Relaxed structures from a DFT study of interstitial H near the interface of Si3N4 on the polar faces of GaN

They can include metastable forms and reference structures, such as a clean host or a free molecule. Learned potentials proposed many of the starting structures, and made any amorphous part.

A periodic cell (Ga75H22N146Si50, charge -1), relaxed in r2SCAN:
293
Lattice="11.4786 0 0 -0.4415 11.4701 0 -0.2932 -0.2245 23.9293" pbc="T T T"
H 7.243 10.273 0.038
N 10.182 1.222 0.446
N 0.042 6.63 0.553
N 9.183 4.398 0.68
N 3.849 2.722 0.807
N 0.768 3.571 0.846
N 2.167 8.858 0.843
N 10.548 9.635 0.795
N 4.308 11.097 0.79
N 1.704 0.431 0.864
N 6.104 5.021 0.883
N 3.056 5.791 0.9
N 8.317 7.339 0.938
N 5.263 8.091 0.906
N 7.059 1.886 1.02
N 7.433 10.366 1.025
Ga 8.784 2.492 1.284
Ga 10.139 7.836 1.348
Ga 9.235 10.97 1.322
Ga 0.42 1.681 1.359
Ga 5.73 3.163 1.382
Ga 10.949 4.875 1.42
Ga 4.758 6.274 1.432
Ga 1.782 7.033 1.382
Ga 0.848 10.185 1.397
Ga 6.538 0.202 1.506
Ga 3.393 0.921 1.454
Ga 2.602 4.089 1.461
Ga 7.838 5.547 1.472
Ga 3.916 9.342 1.496
Ga 7.005 8.584 1.568
N 0.366 1.74 3.343
N 8.831 2.512 3.309
N 10.975 4.835 3.346
N 10.109 7.847 3.318
N 9.224 10.937 3.309
N 3.483 0.949 3.411
N 5.654 3.25 3.385
N 2.577 3.999 3.412
N 7.889 5.544 3.403
N 4.81 6.325 3.417
N 1.691 7.093 3.37
N 3.908 9.363 3.421
N 0.819 10.123 3.373
N 6.533 0.158 3.454
N 7.007 8.6 3.476
Ga 7.022 1.986 3.927
Ga 1.691 0.453 3.986
Ga 10.106 1.234 4.006
Ga 3.912 2.735 4.033
Ga 0.81 3.51 3.996
Ga 9.223 4.271 4.002
Ga 6.102 5.022 4.011
Ga 3.026 5.806 3.985
Ga -0.051 6.603 4.022
Ga 8.357 7.325 4.025
Ga 2.124 8.861 4.029
Ga 10.534 9.645 3.979
Ga 7.467 10.409 4.027
Ga 5.23 8.083 4.07
Ga 4.338 11.151 4.075
N 7.014 1.984 5.928
N 10.532 9.646 5.944
N 1.691 0.458 5.966
N 10.1 1.219 5.972
N 3.902 2.742 5.989
N 0.811 3.511 5.958
N 9.221 4.277 5.955
N 6.118 5.033 5.967
N 3.02 5.805 5.958
N -0.066 6.583 5.972
N 8.347 7.345 5.97
N 5.229 8.1 6.007
N 2.132 8.877 5.981
N 7.462 10.409 5.978
N 4.34 11.159 6.019
Ga 6.564 0.211 6.595
Ga 3.446 0.968 6.628
Ga 0.385 1.733 6.627
Ga 8.763 2.49 6.584
Ga 5.681 3.241 6.584
Ga 2.579 4.024 6.602
Ga 10.984 4.789 6.598
Ga 7.884 5.552 6.567
Ga 4.786 6.298 6.597
Ga 1.713 7.086 6.596
Ga 10.105 7.878 6.607
Ga 7.007 8.623 6.587
Ga 3.895 9.371 6.622
Ga 0.811 10.153 6.623
Ga 9.222 10.909 6.62
N 8.76 2.499 8.543
N 5.668 3.239 8.544
N 7.88 5.569 8.507
N 4.789 6.291 8.549
N 1.716 7.092 8.54
N 6.997 8.629 8.531
N 6.548 0.197 8.564
N 3.444 0.97 8.585
N 0.39 1.731 8.603
N 2.577 4.021 8.564
N 10.995 4.793 8.552
N 10.11 7.908 8.559
N 3.891 9.359 8.562
N 0.816 10.152 8.598
N 9.216 10.911 8.581
Ga 9.205 4.303 9.128
Ga -0.054 6.604 9.143
Ga 8.335 7.356 9.126
Ga 5.234 8.084 9.143
Ga 10.086 1.231 9.198
Ga 6.993 1.982 9.188
Ga 3.899 2.754 9.216
Ga 0.834 3.517 9.245
Ga 6.128 5.019 9.156
Ga 3.014 5.804 9.198
Ga 2.133 8.862 9.226
Ga 7.443 10.401 9.191
Ga 4.319 11.145 9.178
Ga 1.706 0.446 9.288
Ga 10.547 9.683 9.29
N 8.343 7.382 11.04
N 10.061 1.248 11.138
N 9.196 4.347 11.053
N 6.14 4.99 11.109
N 3.004 5.808 11.143
N -0.061 6.641 11.062
N 5.245 8.054 11.079
N 4.275 11.1 11.114
N 6.991 1.967 11.158
N 3.895 2.762 11.172
N 0.825 3.532 11.242
N 2.144 8.837 11.182
N 7.428 10.4 11.16
N 1.714 0.432 11.269
N 10.552 9.748 11.323
Ga 6.474 0.162 11.717
Ga 8.772 2.571 11.696
Ga 10.958 4.873 11.655
Ga 7.869 5.628 11.719
Ga 4.796 6.259 11.702
Ga 10.089 7.902 11.736
Ga 6.997 8.593 11.705
Ga 5.666 3.223 11.776
Ga 1.674 7.055 11.818
Ga 3.93 9.289 11.752
Ga 3.486 0.969 11.865
Ga 0.348 1.716 11.855
Ga 2.602 4.058 11.92
Ga 9.124 11.006 11.873
Ga 0.927 10.107 12.013
H 3.743 1.121 13.442
H 0.197 1.527 13.389
N 6.099 0.003 13.547
N 8.943 2.959 13.547
N 10.788 5.206 13.585
N 8.077 5.783 13.636
N 5.011 6.114 13.596
N 9.992 7.826 13.633
N 6.982 8.29 13.594
N 1.398 7.126 13.738
N 4.055 8.688 13.741
N 2.945 4.29 13.79
N 9.023 -0.004 13.929
N 5.575 3.143 13.864
H -0.021 4.54 14.005
N 1.561 9.81 13.953
H 6.546 3.395 14.085
Si 9.146 4.579 14.083
H 4.255 9.624 14.128
Si 8.396 7.427 14.156
Si 5.493 7.62 14.195
Si 4.549 4.662 14.349
Si -0.222 6.841 14.267
H 0.445 2.663 14.444
Si 2.379 8.335 14.481
H 9.321 10.969 14.481
Si 5.601 1.335 14.58
Si 6.957 11.177 14.619
Si 8.834 1.719 14.704
N 0.547 3.404 15.142
Si 0.884 10.591 15.245
N 7.258 1.379 15.271
Si 2.169 3.915 15.259
N 1.51 0.8 15.472
N 9.202 4.329 15.748
N 10.66 10.641 15.669
N 3.36 2.743 15.826
N 4.65 0.464 15.892
N 10.098 1.837 15.894
N 5.688 7.659 15.904
N 8.462 7.863 15.862
N 6.588 10.185 15.932
N -0.393 6.792 16.012
N 4.696 4.847 16.074
Si 3.01 1.177 16.246
Si 10.613 3.459 16.171
N 2.795 8.041 16.164
Si -0.107 0.803 16.268
H 9.039 5.112 16.367
N 1.946 5.263 16.386
Si 7.032 8.599 16.449
Si 9.802 7.585 16.903
Si 4.367 7.931 16.899
N 1.276 10.024 16.887
Si 5.266 10.879 16.93
Si 4.537 3.351 16.955
H 6.455 2.098 17.076
Si 3.438 5.399 17.201
Si 0.497 5.754 17.152
Si -0.376 10.198 17.294
N 4.234 9.584 17.513
N 11.08 4.205 17.609
Si 2.504 9.172 17.601
N 5.698 2.39 17.694
H 6.822 6.074 17.824
N 2.545 1.339 17.88
N 10.292 8.919 17.937
N -0.152 0.319 17.991
N 9.407 6.432 18.09
N 4.054 6.704 18.097
N 6.797 0.144 18.189
N 3.481 3.992 18.175
N 7.069 8.788 18.155
H 1.995 0.6 18.291
N 0.605 6.754 18.581
H 8.682 2.154 18.778
Si 7.928 5.992 18.791
Si 2.697 2.693 18.903
Si 7.337 10.389 18.888
Si 10.05 3.891 19.043
N 9.642 2.209 19.104
Si 5.794 1.326 19.173
N 8.352 4.422 19.304
N 2.107 8.854 19.336
Si 10.348 0.684 19.407
Si 10.577 6.5 19.38
N 8.964 10.678 19.488
Si 10.098 9.296 19.643
Si 6.51 8.132 19.724
Si 4.291 6.276 19.829
N 3.976 2.181 19.927
Si 1.609 7.269 19.935
N 4.96 -0.144 19.964
N 1.399 3.016 20.005
N 5.436 4.909 20.097
N 10.958 4.956 20.068
N 7.514 6.873 20.238
N 2.569 5.866 20.257
N 9.911 7.766 20.318
N 4.899 7.925 20.272
N 6.646 9.754 20.331
N 6.394 2.491 20.385
Si 7.117 4.046 20.438
N 2.142 0.318 20.503
Si 1.171 4.651 20.625
N -0.035 9.892 20.59
Si 1.715 10.058 20.593
Si 4.848 3.402 20.701
Si 3.784 0.702 20.787
Si 4.776 9.716 20.82
N 10.979 0.932 21.116
Si 1.12 1.581 21.059
H -0.395 10.708 21.102
Si 8.705 7.368 21.476
H 0.161 8.22 21.518
N 0.717 7.366 21.559
N 3.12 9.86 21.706
Si 7.262 10.093 21.929
N 7.435 4.351 22.105
N 8.365 0.287 22.153
N 4.208 3.721 22.239
N 0.792 4.819 22.33
N 8.221 8.751 22.323
N 9.58 6.037 22.366
N 5.528 10.139 22.42
H 7.557 0.844 22.452
N 4.075 0.946 22.459
Si 9.808 1.26 22.502
N 10.138 3.028 22.527
N 1.619 2.242 22.564
H 5.501 5.843 22.612
Si -0.141 6.233 22.654
Si 8.979 4.398 22.815
Si 3.375 2.41 23.008
Si 5.774 4.424 23.035
Si 4.048 10.83 22.966
Si 0.373 3.342 23.05
H 6.032 2.983 23.374
H 10.182 9.396 23.703
H 5.012 7.892 23.814
H 1.934 8.631 23.75
H 7.957 7.246 23.855

A periodic cell (Ga75H22N146Si50, charge -1), relaxed in r2SCAN:
293
Lattice="11.4786 0 0 -0.4415 11.4701 0 -0.2932 -0.2245 23.9293" pbc="T T T"
H 7.308 10.337 0.04
N 10.175 1.27 0.466
N 0.059 6.657 0.571
N 7.032 1.979 0.825
N 3.893 2.746 0.823
N 9.246 4.43 0.762
N 6.185 4.99 0.752
N 2.189 8.881 0.832
N 10.556 9.662 0.793
N 4.315 11.116 0.78
N 1.704 0.462 0.852
N 0.836 3.603 0.882
N 3.096 5.802 0.88
N 8.332 7.376 0.949
N 5.294 8.102 0.888
N 7.439 10.424 1.035
Ga 8.775 2.519 1.276
Ga 9.252 11.011 1.321
Ga 6.543 0.289 1.446
Ga 3.398 0.939 1.437
Ga 0.422 1.714 1.359
Ga 5.733 3.197 1.404
Ga 4.805 6.273 1.386
Ga 1.817 7.052 1.367
Ga 10.159 7.864 1.36
Ga 0.862 10.209 1.383
Ga 2.644 4.105 1.476
Ga 11.01 4.9 1.457
Ga 7.878 5.581 1.477
Ga 3.941 9.36 1.485
Ga 7.023 8.634 1.563
N 0.375 1.764 3.346
N 8.818 2.524 3.295
N 10.128 7.867 3.325
N 9.24 10.959 3.309
N 6.549 0.213 3.406
N 3.494 0.971 3.399
N 5.679 3.28 3.374
N 2.604 4.021 3.421
N 10.999 4.852 3.374
N 7.898 5.569 3.4
N 4.844 6.335 3.375
N 1.715 7.109 3.358
N 3.929 9.382 3.409
N 0.833 10.143 3.362
N 7.022 8.632 3.471
Ga 1.702 0.472 3.98
Ga 10.113 1.256 4.001
Ga 7.032 2.013 3.96
Ga 3.929 2.751 4.031
Ga 0.834 3.527 4.006
Ga 9.235 4.287 3.994
Ga 6.123 5.048 4.022
Ga 3.054 5.828 3.977
Ga -0.028 6.625 4.028
Ga 8.371 7.355 4.023
Ga 2.141 8.882 4.018
Ga 10.549 9.668 3.979
Ga 7.474 10.447 4.008
Ga 5.248 8.1 4.053
Ga 4.359 11.176 4.05
N 7.018 2.001 5.936
N 9.226 4.29 5.946
N 3.034 5.822 5.948
N 10.538 9.663 5.941
N 1.698 0.472 5.959
N 10.105 1.238 5.966
N 3.915 2.757 5.983
N 0.823 3.525 5.963
N 6.125 5.047 5.967
N -0.056 6.6 5.974
N 8.354 7.36 5.966
N 5.236 8.11 5.991
N 2.139 8.891 5.969
N 7.464 10.429 5.963
N 4.352 11.174 5.997
Ga 6.568 0.223 6.599
Ga 3.455 0.979 6.62
Ga 0.391 1.746 6.626
Ga 8.772 2.506 6.59
Ga 5.685 3.257 6.595
Ga 2.59 4.039 6.601
Ga 10.991 4.803 6.596
Ga 7.894 5.568 6.568
Ga 4.794 6.314 6.6
Ga 1.724 7.101 6.594
Ga 10.112 7.894 6.607
Ga 7.012 8.64 6.578
Ga 3.903 9.386 6.609
Ga 0.818 10.166 6.619
Ga 9.224 10.925 6.614
N 8.759 2.506 8.543
N 5.668 3.247 8.546
N 10.992 4.801 8.548
N 7.879 5.576 8.505
N 4.788 6.299 8.547
N 1.715 7.099 8.536
N 6.996 8.638 8.522
N 3.891 9.368 8.548
N 6.548 0.204 8.562
N 3.446 0.977 8.575
N 0.389 1.739 8.598
N 2.578 4.03 8.561
N 10.107 7.916 8.556
N 0.815 10.158 8.59
N 9.214 10.918 8.575
Ga 9.204 4.31 9.132
Ga -0.057 6.611 9.142
Ga 8.332 7.364 9.126
Ga 5.232 8.094 9.139
Ga 10.086 1.236 9.199
Ga 6.992 1.988 9.192
Ga 3.897 2.76 9.218
Ga 0.832 3.525 9.245
Ga 6.127 5.027 9.159
Ga 3.01 5.812 9.2
Ga 2.132 8.869 9.22
Ga 7.442 10.408 9.193
Ga 4.317 11.152 9.177
Ga 1.706 0.452 9.279
Ga 10.544 9.69 9.29
N 8.33 7.38 11.039
N 10.055 1.246 11.137
N 9.186 4.344 11.054
N 6.13 4.99 11.108
N 2.99 5.812 11.143
N -0.079 6.64 11.06
N 5.234 8.054 11.071
N 4.268 11.101 11.11
N 6.984 1.967 11.159
N 3.887 2.763 11.169
N 0.816 3.533 11.242
N 2.133 8.836 11.173
N 7.419 10.4 11.161
N 1.707 0.433 11.251
N 10.542 9.746 11.319
Ga 6.465 0.162 11.722
Ga 8.765 2.567 11.701
Ga 10.946 4.873 11.662
Ga 7.858 5.625 11.722
Ga 4.784 6.259 11.701
Ga 10.073 7.903 11.743
Ga 6.984 8.591 11.706
Ga 3.918 9.289 11.746
Ga 5.657 3.222 11.781
Ga 1.652 7.056 11.819
Ga 3.474 0.968 11.865
Ga 0.344 1.713 11.851
Ga 2.593 4.059 11.921
Ga 9.115 11.005 11.879
Ga 0.918 10.112 12.004
H 3.702 1.111 13.436
H 0.209 1.499 13.385
N 6.091 0.009 13.553
N 8.94 2.941 13.551
N 10.763 5.202 13.589
N 8.053 5.759 13.639
N 4.994 6.106 13.591
N 9.951 7.82 13.636
N 6.955 8.276 13.59
N 1.351 7.136 13.737
N 4.032 8.685 13.723
N 2.934 4.289 13.787
N 9.011 -0.015 13.933
N 5.566 3.136 13.87
N 1.543 9.825 13.926
H -0.04 4.539 14.008
H 6.536 3.393 14.091
Si 9.129 4.562 14.093
H 4.229 9.619 14.118
Si 8.36 7.405 14.162
Si 5.463 7.614 14.192
Si -0.267 6.84 14.281
H 0.443 2.638 14.441
Si 4.535 4.658 14.353
Si 2.348 8.343 14.461
H 9.314 10.956 14.484
Si 5.598 1.334 14.596
Si 6.946 11.164 14.626
Si 8.833 1.705 14.716
N 0.537 3.394 15.122
Si 0.861 10.577 15.233
N 7.255 1.366 15.291
Si 2.152 3.917 15.255
N 1.501 0.778 15.516
N 10.63 10.622 15.635
N 3.34 2.735 15.819
N 9.188 4.294 15.756
N 4.636 0.458 15.893
N 10.102 1.82 15.91
N 5.644 7.646 15.9
N 8.403 7.809 15.87
N 6.564 10.156 15.925
N 11.008 6.766 16.025
N 4.675 4.844 16.078
N 2.764 8.052 16.126
Si 10.622 3.449 16.166
Si -0.117 0.762 16.289
Si 2.997 1.18 16.28
H 8.994 5.054 16.397
N 1.917 5.284 16.36
Si 6.991 8.564 16.461
Si 4.316 7.934 16.878
N 1.218 9.955 16.851
Si 5.24 10.854 16.915
Si 4.497 3.352 16.967
Si 9.694 7.493 16.952
H 6.398 2.083 17.073
Si 0.473 5.773 17.145
Si 3.403 5.411 17.191
Si -0.432 10.114 17.25
N 4.192 9.584 17.501
N -0.38 4.22 17.59
Si 2.463 9.159 17.593
N 5.639 2.353 17.702
N 2.563 1.357 17.929
N 10.198 8.876 17.93
N -0.15 0.222 17.979
H 6.744 5.802 17.972
N 3.427 4.004 18.147
N 3.947 6.747 18.076
N 6.803 0.097 18.172
H 9.058 2.09 18.243
N 9.267 6.339 18.152
N 7.037 8.743 18.167
H 2 0.622 18.329
N 0.505 6.799 18.563
Si 7.33 10.342 18.894
N 9.788 2.166 18.95
Si 2.683 2.738 18.951
Si 10.141 3.869 19.04
Si 7.82 5.773 18.974
Si 5.832 1.254 19.132
N 2.047 8.886 19.329
Si 10.393 0.647 19.394
Si 10.489 6.487 19.375
N 8.451 4.265 19.479
N 8.948 10.673 19.507
Si 10.064 9.286 19.642
Si 6.47 8.083 19.744
Si 4.148 6.329 19.819
N 4.925 -0.104 19.941
Si 1.49 7.325 19.931
N 1.332 3.062 19.994
N 3.901 2.331 20.074
N 10.962 4.977 20.08
N 5.183 5.066 20.125
N 2.436 5.929 20.241
N 4.829 7.967 20.248
N 6.37 2.418 20.331
N 7.453 6.819 20.32
N 9.858 7.765 20.329
N 6.634 9.725 20.338
N 2.139 0.365 20.529
Si 4.996 3.515 20.646
Si 1.147 4.703 20.626
N -0.063 9.922 20.577
Si 1.695 10.104 20.592
Si 7.757 3.264 20.72
Si 3.788 0.789 20.788
Si 4.742 9.719 20.802
N 10.974 0.992 21.117
Si 1.134 1.647 21.076
H 8.756 2.252 21.095
H -0.438 10.71 21.116
Si 8.664 7.349 21.495
N 0.654 7.434 21.591
H 0.095 8.285 21.571
N 3.095 9.874 21.7
Si 7.239 10.052 21.943
N 8.382 0.2 22.254
N 7.492 4.09 22.264
N 0.814 4.883 22.347
N 4.638 3.63 22.377
N 9.56 6.032 22.406
N 8.181 8.709 22.366
N 5.502 10.122 22.41
N 4.101 0.95 22.465
Si 9.79 1.309 22.474
H 5.774 6.101 22.54
H 7.589 0.739 22.625
N 1.732 2.345 22.551
N 10.244 3.077 22.629
Si -0.152 6.27 22.669
Si 9.062 4.398 22.925
Si 5.916 4.677 22.903
Si 4.035 10.83 22.949
Si 3.516 2.449 23.016
Si 0.464 3.402 23.087
H 1.952 8.656 23.738
H 10.182 9.417 23.701
H 5.05 7.949 23.799
H 7.98 7.317 23.867

A periodic cell (Ga75H22N146Si50, charge +1), relaxed in r2SCAN:
293
Lattice="11.4786 0 0 -0.4415 11.4701 0 -0.2932 -0.2245 23.9293" pbc="T T T"
H 7.232 10.315 0.024
N 10.142 1.24 0.488
N 0.021 6.626 0.54
N 9.168 4.398 0.69
N 1.676 0.431 0.834
N 6.974 1.965 0.817
N 3.821 2.711 0.846
N 0.749 3.561 0.832
N 6.117 4.979 0.768
N 2.153 8.857 0.826
N 10.522 9.639 0.777
N 4.287 11.095 0.787
N 3.047 5.774 0.853
N 8.292 7.355 0.918
N 5.253 8.081 0.892
N 7.403 10.403 1.016
Ga 8.821 2.506 1.281
Ga 10.123 7.844 1.343
Ga 9.221 10.976 1.32
Ga 0.392 1.673 1.368
Ga 5.618 3.221 1.448
Ga 10.949 4.88 1.419
Ga 4.728 6.277 1.425
Ga 1.771 7.029 1.363
Ga 0.824 10.182 1.383
Ga 6.49 0.196 1.491
Ga 3.349 0.893 1.474
Ga 2.553 4.094 1.469
Ga 7.842 5.569 1.463
Ga 3.896 9.33 1.496
Ga 6.99 8.608 1.558
N 0.345 1.741 3.342
N 8.768 2.499 3.258
N 10.956 4.828 3.337
N 1.684 7.087 3.346
N 10.097 7.845 3.305
N 9.208 10.935 3.301
N 6.522 0.208 3.404
N 3.463 0.947 3.412
N 5.652 3.251 3.366
N 2.562 4.002 3.406
N 7.864 5.549 3.378
N 4.804 6.314 3.385
N 3.901 9.365 3.411
N 0.805 10.123 3.357
N 6.991 8.614 3.461
Ga 1.666 0.446 4
Ga 10.083 1.229 3.997
Ga 7.004 1.995 3.999
Ga 3.882 2.732 4.041
Ga 0.793 3.507 4.006
Ga 9.201 4.271 3.985
Ga 6.096 5.037 4.029
Ga 3.012 5.807 3.993
Ga -0.062 6.602 4.017
Ga 8.345 7.338 4.02
Ga 2.109 8.86 4.024
Ga 10.522 9.644 3.979
Ga 7.453 10.421 4.017
Ga 5.22 8.084 4.064
Ga 4.326 11.154 4.071
N 7 1.987 5.943
N 9.207 4.271 5.929
N 3.015 5.804 5.949
N 10.522 9.646 5.935
N 1.681 0.456 5.965
N 10.084 1.224 5.954
N 3.897 2.742 5.98
N 0.803 3.509 5.955
N 6.108 5.029 5.96
N -0.073 6.581 5.96
N 8.336 7.343 5.956
N 5.22 8.094 5.992
N 2.123 8.874 5.969
N 7.445 10.415 5.96
N 4.337 11.159 6.003
Ga 6.552 0.203 6.614
Ga 3.438 0.964 6.632
Ga 0.373 1.731 6.63
Ga 8.761 2.493 6.598
Ga 5.664 3.245 6.607
Ga 2.569 4.024 6.608
Ga 10.974 4.788 6.594
Ga 7.879 5.552 6.568
Ga 4.777 6.299 6.606
Ga 1.705 7.085 6.598
Ga 10.097 7.877 6.605
Ga 6.998 8.622 6.583
Ga 3.887 9.368 6.619
Ga 0.801 10.148 6.627
Ga 9.21 10.91 6.614
N 8.756 2.496 8.542
N 5.664 3.236 8.549
N 10.989 4.789 8.542
N 7.877 5.564 8.5
N 4.786 6.287 8.548
N 1.715 7.087 8.536
N 6.995 8.626 8.522
N 6.544 0.193 8.566
N 3.443 0.966 8.581
N 0.386 1.727 8.598
N 2.575 4.017 8.561
N 10.107 7.903 8.55
N 3.89 9.356 8.554
N 0.814 10.147 8.594
N 9.212 10.909 8.57
Ga 9.203 4.301 9.133
Ga -0.056 6.6 9.141
Ga 8.333 7.353 9.124
Ga 5.232 8.082 9.145
Ga 10.084 1.226 9.201
Ga 6.991 1.978 9.196
Ga 3.894 2.749 9.225
Ga 0.83 3.513 9.246
Ga 6.127 5.017 9.163
Ga 3.011 5.799 9.203
Ga 2.131 8.857 9.226
Ga 7.442 10.396 9.193
Ga 4.314 11.14 9.185
Ga 1.704 0.441 9.289
Ga 10.543 9.678 9.287
N 8.347 7.375 11.037
N 10.065 1.242 11.138
N 9.199 4.34 11.054
N 6.144 4.984 11.111
N 3.008 5.8 11.146
N -0.057 6.634 11.059
N 5.248 8.046 11.079
N 4.278 11.092 11.119
N 6.995 1.959 11.16
N 3.897 2.755 11.177
N 0.83 3.526 11.242
N 2.148 8.831 11.18
N 7.431 10.393 11.159
N 1.718 0.427 11.27
N 10.556 9.741 11.317
Ga 6.478 0.153 11.719
Ga 8.775 2.564 11.7
Ga 10.963 4.867 11.654
Ga 7.873 5.622 11.719
Ga 4.799 6.251 11.706
Ga 10.095 7.896 11.733
Ga 7.002 8.586 11.705
Ga 5.67 3.216 11.776
Ga 1.678 7.049 11.815
Ga 3.934 9.28 11.752
Ga 3.49 0.963 11.871
Ga 0.352 1.711 11.857
Ga 2.606 4.051 11.926
Ga 9.13 10.998 11.869
Ga 0.931 10.102 12.009
H 0.204 1.522 13.394
H 3.765 1.117 13.45
N 6.113 -0.008 13.553
N 8.948 2.948 13.551
N 10.8 5.196 13.586
N 8.087 5.774 13.635
N 5.02 6.099 13.602
N 10.006 7.817 13.632
N 6.993 8.281 13.595
N 1.413 7.117 13.739
N 4.067 8.676 13.746
N 2.965 4.266 13.802
N 9.035 -0.013 13.933
N 5.593 3.131 13.869
H -0.006 4.531 14
N 1.577 9.807 13.957
H 6.566 3.382 14.082
Si 9.156 4.569 14.081
Si 8.41 7.417 14.149
H 4.27 9.615 14.123
Si 5.505 7.607 14.193
Si -0.208 6.831 14.261
H 0.46 2.657 14.447
Si 4.571 4.644 14.352
Si 2.391 8.328 14.478
H 9.335 10.961 14.479
Si 5.618 1.328 14.577
Si 6.972 11.164 14.619
Si 8.845 1.707 14.707
N 0.565 3.392 15.152
Si 0.905 10.592 15.247
N 7.269 1.365 15.288
Si 2.187 3.898 15.266
N 1.534 0.801 15.498
N 9.213 4.325 15.75
N 10.681 10.64 15.673
N 4.673 0.463 15.911
N 10.105 1.832 15.905
N 3.386 2.734 15.858
N 5.703 7.64 15.907
N 8.481 7.853 15.86
N 6.601 10.16 15.928
N -0.369 6.784 16.014
N 4.727 4.829 16.088
Si 10.624 3.454 16.167
N 2.81 8.029 16.172
Si -0.092 0.801 16.273
Si 3.032 1.167 16.271
H 9.069 5.125 16.352
N 1.964 5.243 16.403
Si 7.05 8.575 16.447
Si 9.828 7.587 16.89
Si 4.384 7.924 16.895
N 1.3 10.027 16.893
Si 5.277 10.845 16.902
Si 4.557 3.343 16.98
H 6.469 2.095 17.118
Si 3.46 5.389 17.196
Si 0.51 5.744 17.153
Si -0.353 10.199 17.297
N 4.253 9.569 17.53
N 11.081 4.2 17.612
Si 2.515 9.16 17.598
N 5.728 2.39 17.763
H 6.827 6.047 17.801
N 2.61 1.336 17.923
N 10.327 8.907 17.939
N -0.129 0.32 17.996
N 9.422 6.433 18.08
N 4.078 6.691 18.1
N 6.835 0.102 18.168
N 3.523 4.003 18.207
N 7.09 8.75 18.164
H 2.026 0.613 18.318
H 8.776 2.127 18.537
N 0.618 6.729 18.599
Si 7.944 6.006 18.755
Si 2.707 2.716 18.922
Si 7.367 10.35 18.889
Si 10.056 3.878 19.038
Si 5.846 1.222 19.112
N 9.624 2.199 19.095
N 8.344 4.433 19.317
N 2.113 8.845 19.339
Si 10.363 0.686 19.406
Si 10.575 6.502 19.38
N 8.982 10.667 19.466
Si 10.107 9.292 19.637
Si 6.515 8.116 19.735
Si 4.265 6.289 19.811
Si 1.609 7.266 19.946
N 4.993 -0.099 19.974
N 3.93 2.245 20.044
N 1.378 3.032 19.983
N 10.93 4.954 20.074
N 5.441 4.865 20.16
N 7.493 6.818 20.241
N 2.581 5.862 20.285
N 9.888 7.764 20.317
N 4.905 7.9 20.29
N 6.648 9.743 20.335
N 6.469 2.448 20.43
Si 7.11 4.174 20.443
N 2.156 0.323 20.507
Si 1.134 4.648 20.612
N -0.031 9.89 20.597
Si 1.71 10.061 20.58
Si 3.786 0.707 20.806
Si 4.865 3.38 20.785
Si 4.801 9.705 20.833
Si 1.127 1.594 21.039
N 10.997 0.965 21.089
H -0.396 10.708 21.105
H 6.889 1.932 21.212
Si 8.687 7.369 21.48
H 0.155 8.218 21.52
N 0.697 7.354 21.56
N 3.129 9.879 21.68
Si 7.295 10.153 21.939
N 8.414 0.237 22.149
N 7.343 4.287 22.19
N 0.77 4.811 22.321
N 8.163 8.713 22.336
N 4.5 3.624 22.427
N 9.54 6.004 22.359
N 5.52 10.123 22.425
N 4.107 0.947 22.479
Si 9.734 1.204 22.47
N 1.666 2.282 22.541
N 10.103 3.01 22.528
H 5.466 6.124 22.554
Si -0.168 6.221 22.646
Si 8.976 4.378 22.84
Si 0.355 3.332 23.037
Si 5.764 4.738 22.957
Si 4.046 10.806 22.961
Si 3.388 2.383 23.06
H 6.65 1.651 23.727
H 1.917 8.63 23.733
H 10.15 9.403 23.685
H 7.944 7.313 23.837
H 5 7.921 23.802
